Relaxed structures from a DFT study of Ni on Zn's site in ZnO (P63mc)

They can include metastable forms, forms that only their symmetry keeps from distorting, and reference structures, such as a clean host or a free molecule. Many lattices were held, and may come from another functional. Learned potentials proposed many of the starting structures, and made any amorphous part.

A supercell with the defect (1 Ni, 70 O and 69 Zn atoms, charge +1, net moment 3 μB), relaxed in HSE06:
140
Lattice="0 11.2078 -5.2115 8.0885 -8.4059 -5.2115 -8.0885 -8.4059 -5.2115" pbc="T T T"
O 0.012 -9.359 -13.661
O 0.001 -3.734 -13.654
Zn 0.005 -7.478 -13.037
Zn -1.613 -4.673 -13.029
Zn 1.62 -4.668 -13.032
Zn -3.233 -1.867 -13.031
Zn 0.003 -1.864 -13.032
Zn 3.235 -1.867 -13.013
O 0.007 -13.077 -11.057
O 1.625 -10.28 -11.059
O 0.005 -7.476 -11.058
O 3.235 -7.474 -11.058
O 1.62 -4.668 -11.055
O 0.004 -1.864 -11.054
O -4.853 0.94 -11.055
O -1.62 0.938 -11.053
O 1.618 0.932 -11.051
O 4.853 0.933 -11.052
O -1.613 -10.275 -11.049
O -3.239 -7.469 -11.037
O -1.621 -4.668 -11.038
O -3.235 -1.873 -11.04
O 3.235 -1.868 -11.045
Zn -3.236 -3.737 -10.455
Zn -0.007 -14.947 -10.417
Zn -1.62 -12.142 -10.422
Zn 1.601 -12.131 -10.425
Zn 0.002 -9.339 -10.424
Zn -1.606 -6.543 -10.433
Zn 1.621 -6.536 -10.427
Zn 0.007 -3.731 -10.431
Zn 3.235 -3.737 -10.419
Zn -4.853 -0.925 -10.435
Zn -1.611 -0.93 -10.433
Zn 1.619 -0.931 -10.417
Zn 4.852 -0.931 -10.417
Zn -6.472 1.87 -10.427
Zn -3.234 1.87 -10.427
Zn 0.002 1.867 -10.423
Zn 3.235 1.867 -10.423
Zn 6.468 1.868 -10.423
O 1.629 -12.145 -8.465
O -1.62 -6.536 -8.45
O -4.853 -0.939 -8.453
O -6.469 1.87 -8.451
O -3.237 1.87 -8.451
O -4.853 4.683 -8.465
O -1.617 -12.137 -8.443
O -3.244 -9.32 -8.446
O 0.001 -9.341 -8.448
O 3.235 -9.338 -8.444
O 1.616 -6.534 -8.448
O 4.854 -6.534 -8.448
O -4.853 -6.436 -8.414
O -6.383 -3.787 -8.415
O -3.323 -3.787 -8.415
O -0.02 -3.736 -8.447
O 3.235 -3.736 -8.442
O 6.491 -3.736 -8.447
O -1.63 -0.953 -8.45
O 1.615 -0.935 -8.438
O 4.856 -0.935 -8.438
O -0.003 1.863 -8.44
O 3.236 1.865 -8.438
O 6.474 1.864 -8.44
O -1.619 4.672 -8.442
O 1.613 4.67 -8.438
O 4.858 4.67 -8.439
Zn -4.853 -10.276 -7.822
Zn -1.62 -10.268 -7.822
Zn 1.619 -10.274 -7.817
Zn 4.851 -10.274 -7.817
Zn -3.213 -7.474 -7.813
Zn 0.008 -7.475 -7.819
Zn 3.235 -7.467 -7.815
Ni -4.853 -4.67 -7.828
Zn -1.602 -4.686 -7.812
Zn 1.615 -4.668 -7.819
Zn 4.856 -4.668 -7.819
Zn 0.001 -1.867 -7.815
Zn 3.235 -1.869 -7.816
Zn 6.47 -1.867 -7.815
Zn -6.462 -1.848 -7.814
Zn -3.244 -1.848 -7.814
Zn -4.853 0.94 -7.823
Zn -1.623 0.928 -7.826
Zn 1.616 0.933 -7.816
Zn 4.855 0.933 -7.816
Zn -3.238 3.737 -7.82
Zn -0.004 3.733 -7.817
Zn 3.236 3.736 -7.834
Zn -1.621 6.542 -7.82
Zn 1.615 6.539 -7.819
O -4.853 -4.669 -5.958
O -6.469 -7.461 -5.847
O -3.237 -7.461 -5.846
O -0.002 -7.472 -5.84
O 3.235 -7.472 -5.834
O 6.473 -7.472 -5.841
O -1.626 -4.671 -5.845
O 1.614 -4.671 -5.84
O 4.857 -4.671 -5.84
O -3.243 -1.874 -5.848
O -0.004 -1.87 -5.838
O 3.235 -1.871 -5.835
O -1.623 0.929 -5.846
O 1.622 0.937 -5.825
O -3.237 3.737 -5.843
O 0.003 3.738 -5.826
O 3.235 3.736 -5.838
O -1.622 6.541 -5.843
O 1.617 6.532 -5.828
O 0.002 9.344 -5.842
Zn -4.853 -6.555 -5.214
Zn -1.61 -6.541 -5.205
Zn 1.617 -6.539 -5.211
Zn 4.854 -6.539 -5.211
Zn -3.219 -3.726 -5.213
Zn 0.002 -3.737 -5.21
Zn 3.235 -3.742 -5.213
Zn -4.853 -0.925 -5.205
Zn -1.62 -0.934 -5.212
Zn 1.617 -0.941 -5.218
Zn 4.854 -0.941 -5.218
Zn -3.238 1.869 -5.215
Zn -0.011 1.862 -5.222
Zn 3.235 1.87 -5.244
Zn -1.625 4.675 -5.219
Zn 1.618 4.668 -5.244
Zn -0.006 7.477 -5.221
O -3.246 -3.739 -3.254
O -0.001 -3.731 -3.231
O 3.235 -3.736 -3.229
O -1.619 -0.935 -3.237
O 1.627 -0.914 -3.235
O 0.002 1.87 -3.239
Zn 0.002 -1.862 -2.61
Zn -1.626 0.931 -2.607
Zn 1.595 0.932 -2.602
Zn -0.016 3.719 -2.601
